Relaxed structures from a DFT study of a free-standing 0.44 nm thick (100) film of CoSi (P213); 8 atomic layers, both faces Co/Si-terminated and cut 1.32 Å above the next Co/Si layer

They can include metastable forms, forms that only their symmetry keeps from distorting, and reference structures, such as a clean host or a free molecule. Many lattices were held, and may come from another functional.

A film (4 Co and 4 Si atoms), relaxed in PBEsol:
8
Lattice="4.3833 0 0 0 4.3833 0 0 0 18.6" pbc="T T F"
Si 3.509 3.758 7.606
Co 2.92 1.567 7.813
Si 1.357 2.835 8.678
Co 0.661 0.607 8.773
Co 3.722 2.799 9.827
Si 3.026 0.643 9.922
Co 1.463 3.759 10.787
Si 0.874 1.566 10.994

A film (4 Co and 4 Si atoms), relaxed in r2SCAN:
8
Lattice="4.3833 0 0 0 4.3833 0 0 0 18.6" pbc="T T F"
Si 3.517 3.763 7.606
Co 2.922 1.579 7.786
Si 1.372 2.828 8.7
Co 0.664 0.596 8.787
Co 3.72 2.788 9.813
Si 3.011 0.637 9.9
Co 1.461 3.771 10.814
Si 0.867 1.572 10.994

A film (4 Co and 4 Si atoms, net moment 3.7 μB), relaxed in r2SCAN:
8
Lattice="4.3833 0 0 0 4.3833 0 0 0 18.6" pbc="T T F"
Si 3.511 3.739 7.564
Co 2.941 1.546 7.718
Si 1.407 2.852 8.714
Co 0.627 0.63 8.754
Co 3.756 2.821 9.846
Si 2.976 0.66 9.886
Co 1.442 3.738 10.882
Si 0.872 1.547 11.036
